Relaxed structures from a DFT study of TiH adsorbed on N/Ti-terminated TiN(100)

They can include metastable forms and reference structures, such as a clean host or a free molecule. Learned potentials proposed many of the starting structures, and made any amorphous part.

A slab (HN48Ti49, net moment 1 μB), relaxed in rev-vdW-DF2 with the first 48 atoms held:
98
Lattice="10.7848 0 0 -4.148 9.9552 0 0 0 22.5" pbc="T T F"
N 0.01 0 6
Ti 2.084 0.415 6
N 4.158 0.83 6
Ti 6.232 1.244 6
N 8.306 1.659 6
Ti -0.405 2.074 6
N 1.669 2.489 6
Ti 3.743 2.904 6
N 5.817 3.318 6
Ti 7.891 3.733 6
N -0.82 4.148 6
Ti 1.254 4.563 6
N 3.328 4.978 6
Ti 5.402 5.392 6
N 7.476 5.807 6
Ti -1.234 6.222 6
N 0.84 6.637 6
Ti 2.914 7.052 6
N 4.988 7.466 6
Ti 7.062 7.881 6
N -1.649 8.296 6
Ti 0.425 8.711 6
N 2.499 9.126 6
Ti 4.573 9.54 6
Ti 0.01 0 8.115
N 2.084 0.415 8.115
Ti 4.158 0.83 8.115
N 6.232 1.244 8.115
Ti 8.306 1.659 8.115
N -0.405 2.074 8.115
Ti 1.669 2.489 8.115
N 3.743 2.904 8.115
Ti 5.817 3.318 8.115
N 7.891 3.733 8.115
Ti -0.82 4.148 8.115
N 1.254 4.563 8.115
Ti 3.328 4.978 8.115
N 5.402 5.392 8.115
Ti 7.476 5.807 8.115
N -1.234 6.222 8.115
Ti 0.84 6.637 8.115
N 2.914 7.052 8.115
Ti 4.988 7.466 8.115
N 7.062 7.881 8.115
Ti -1.649 8.296 8.115
N 0.425 8.711 8.115
Ti 2.499 9.126 8.115
N 4.573 9.54 8.115
N 0.007 0 10.24
Ti 2.1 0.406 10.223
Ti 6.225 1.222 10.228
N 8.305 1.66 10.241
Ti -0.403 2.073 10.211
N 1.667 2.488 10.238
Ti 3.742 2.892 10.219
N 5.818 3.318 10.239
Ti 7.891 3.736 10.21
N -0.821 4.147 10.24
Ti 1.253 4.572 10.218
N 3.33 4.98 10.242
Ti 5.4 5.398 10.211
N 7.476 5.807 10.24
Ti -1.224 6.236 10.228
N 0.84 6.637 10.241
Ti 2.892 7.072 10.24
N 4.985 7.466 10.243
Ti 7.069 7.883 10.216
N 2.496 9.124 10.245
Ti 4.553 9.533 10.225
N 4.157 0.827 10.255
N -1.646 8.298 10.255
Ti 0.432 8.707 10.316
Ti -0.006 0.013 12.23
Ti 8.309 1.678 12.232
Ti 1.651 2.487 12.229
Ti 5.83 3.326 12.228
Ti -0.837 4.134 12.232
Ti 3.347 4.968 12.233
Ti 7.476 5.795 12.232
Ti 4.995 7.452 12.234
Ti 4.134 0.907 12.285
Ti 0.85 6.532 12.301
Ti -1.729 8.298 12.295
Ti 2.581 9.156 12.339
N 2.064 0.429 12.368
N 6.239 1.274 12.36
N -0.409 2.074 12.38
N 3.743 2.907 12.392
N 7.889 3.734 12.384
N 1.255 4.541 12.394
N 5.404 5.391 12.381
N -1.249 6.199 12.38
N 2.938 7.028 12.368
N 7.054 7.881 12.39
N 0.427 8.703 12.373
N 4.588 9.547 12.386
Ti 0.517 8.499 14.225
H 2.248 9.143 14.248

A slab (HN48Ti49, net moment 1.1 μB), relaxed in rev-vdW-DF2 with the first 48 atoms held:
98
Lattice="10.7848 0 0 -4.148 9.9552 0 0 0 22.5" pbc="T T F"
N 0.01 0 6
Ti 2.084 0.415 6
N 4.158 0.83 6
Ti 6.232 1.244 6
N 8.306 1.659 6
Ti -0.405 2.074 6
N 1.669 2.489 6
Ti 3.743 2.904 6
N 5.817 3.318 6
Ti 7.891 3.733 6
N -0.82 4.148 6
Ti 1.254 4.563 6
N 3.328 4.978 6
Ti 5.402 5.392 6
N 7.476 5.807 6
Ti -1.234 6.222 6
N 0.84 6.637 6
Ti 2.914 7.052 6
N 4.988 7.466 6
Ti 7.062 7.881 6
N -1.649 8.296 6
Ti 0.425 8.711 6
N 2.499 9.126 6
Ti 4.573 9.54 6
Ti 0.01 0 8.115
N 2.084 0.415 8.115
Ti 4.158 0.83 8.115
N 6.232 1.244 8.115
Ti 8.306 1.659 8.115
N -0.405 2.074 8.115
Ti 1.669 2.489 8.115
N 3.743 2.904 8.115
Ti 5.817 3.318 8.115
N 7.891 3.733 8.115
Ti -0.82 4.148 8.115
N 1.254 4.563 8.115
Ti 3.328 4.978 8.115
N 5.402 5.392 8.115
Ti 7.476 5.807 8.115
N -1.234 6.222 8.115
Ti 0.84 6.637 8.115
N 2.914 7.052 8.115
Ti 4.988 7.466 8.115
N 7.062 7.881 8.115
Ti -1.649 8.296 8.115
N 0.425 8.711 8.115
Ti 2.499 9.126 8.115
N 4.573 9.54 8.115
N 0.014 0.006 10.224
Ti 2.076 0.41 10.213
N 4.167 0.828 10.236
Ti 6.259 1.23 10.223
Ti -0.406 2.065 10.213
N 1.674 2.496 10.23
Ti 3.75 2.9 10.202
N 5.822 3.307 10.234
Ti 7.889 3.733 10.221
N -0.824 4.156 10.236
Ti 1.248 4.568 10.202
N 3.323 4.969 10.227
Ti 5.406 5.382 10.202
Ti -1.258 6.241 10.223
N 0.827 6.636 10.234
Ti 2.903 7.051 10.202
N 4.981 7.457 10.219
Ti 0.425 8.709 10.222
N 8.316 1.653 10.262
N 7.468 5.814 10.263
Ti 7.035 7.906 10.324
N -1.659 8.303 10.262
N 2.508 9.12 10.263
Ti 4.607 9.525 10.325
Ti 4.172 0.844 12.225
Ti 1.702 2.538 12.217
Ti 5.807 3.3 12.227
Ti -0.811 4.167 12.225
Ti 3.298 4.931 12.217
Ti 0.827 6.62 12.227
Ti 4.867 7.289 12.227
Ti 0.128 0.181 12.298
N 2.144 0.456 12.349
Ti 8.299 1.704 12.261
N -0.39 2.147 12.348
Ti 7.478 5.759 12.264
Ti -1.603 8.307 12.261
Ti 2.455 9.109 12.264
N 6.254 1.228 12.402
N 3.753 2.897 12.379
N 7.89 3.732 12.391
N 1.244 4.569 12.378
N 5.382 5.333 12.363
N -1.258 6.236 12.402
N 2.866 7.01 12.363
N 0.424 8.71 12.391
N 6.98 7.924 12.537
N 4.647 9.48 12.536
Ti 5.815 8.693 14.017
H 0.161 0.247 14.273

A slab (HN48Ti49), relaxed in rev-vdW-DF2 with the first 48 atoms held:
98
Lattice="10.7848 0 0 -4.148 9.9552 0 0 0 22.5" pbc="T T F"
N 0.01 0 6
Ti 2.084 0.415 6
N 4.158 0.83 6
Ti 6.232 1.244 6
N 8.306 1.659 6
Ti -0.405 2.074 6
N 1.669 2.489 6
Ti 3.743 2.904 6
N 5.817 3.318 6
Ti 7.891 3.733 6
N -0.82 4.148 6
Ti 1.254 4.563 6
N 3.328 4.978 6
Ti 5.402 5.392 6
N 7.476 5.807 6
Ti -1.234 6.222 6
N 0.84 6.637 6
Ti 2.914 7.052 6
N 4.988 7.466 6
Ti 7.062 7.881 6
N -1.649 8.296 6
Ti 0.425 8.711 6
N 2.499 9.126 6
Ti 4.573 9.54 6
Ti 0.01 0 8.115
N 2.084 0.415 8.115
Ti 4.158 0.83 8.115
N 6.232 1.244 8.115
Ti 8.306 1.659 8.115
N -0.405 2.074 8.115
Ti 1.669 2.489 8.115
N 3.743 2.904 8.115
Ti 5.817 3.318 8.115
N 7.891 3.733 8.115
Ti -0.82 4.148 8.115
N 1.254 4.563 8.115
Ti 3.328 4.978 8.115
N 5.402 5.392 8.115
Ti 7.476 5.807 8.115
N -1.234 6.222 8.115
Ti 0.84 6.637 8.115
N 2.914 7.052 8.115
Ti 4.988 7.466 8.115
N 7.062 7.881 8.115
Ti -1.649 8.296 8.115
N 0.425 8.711 8.115
Ti 2.499 9.126 8.115
N 4.573 9.54 8.115
Ti 2.075 0.401 10.222
N 4.152 0.833 10.24
Ti 6.225 1.263 10.214
N 8.306 1.659 10.235
Ti -0.398 2.055 10.214
N 1.675 2.485 10.24
Ti 3.752 2.917 10.222
Ti 7.889 3.728 10.202
N -0.805 4.138 10.233
Ti 1.274 4.564 10.214
N 7.483 5.802 10.217
Ti -1.23 6.226 10.202
N 0.839 6.637 10.235
Ti 2.909 7.047 10.202
N 4.98 7.471 10.217
Ti 0.405 8.71 10.214
N 2.484 9.135 10.233
Ti 4.575 9.546 10.202
N 5.821 3.33 10.259
N 3.338 4.986 10.259
Ti 5.415 5.412 10.307
Ti 7.049 7.862 10.307
N -1.659 8.288 10.259
N -4.142 9.943 10.259
Ti 4.14 0.842 12.233
Ti 8.306 1.659 12.226
Ti 1.687 2.477 12.233
Ti -0.756 4.105 12.223
Ti 7.665 5.681 12.232
Ti 0.839 6.637 12.226
Ti 4.798 7.593 12.232
Ti 2.435 9.168 12.223
Ti 0.01 0.036 12.262
Ti 5.816 3.282 12.262
Ti 3.295 4.963 12.262
Ti -1.616 8.31 12.262
N 2.076 0.403 12.398
N 6.22 1.26 12.382
N -0.394 2.058 12.382
N 3.751 2.915 12.398
N 7.93 3.697 12.373
N 1.273 4.558 12.382
N -1.187 6.2 12.373
N 2.865 7.074 12.373
N 0.406 8.715 12.382
N 4.533 9.576 12.373
N 5.444 5.455 12.551
N 7.02 7.819 12.551
Ti 6.232 6.637 14.033
H 6.229 6.627 15.828
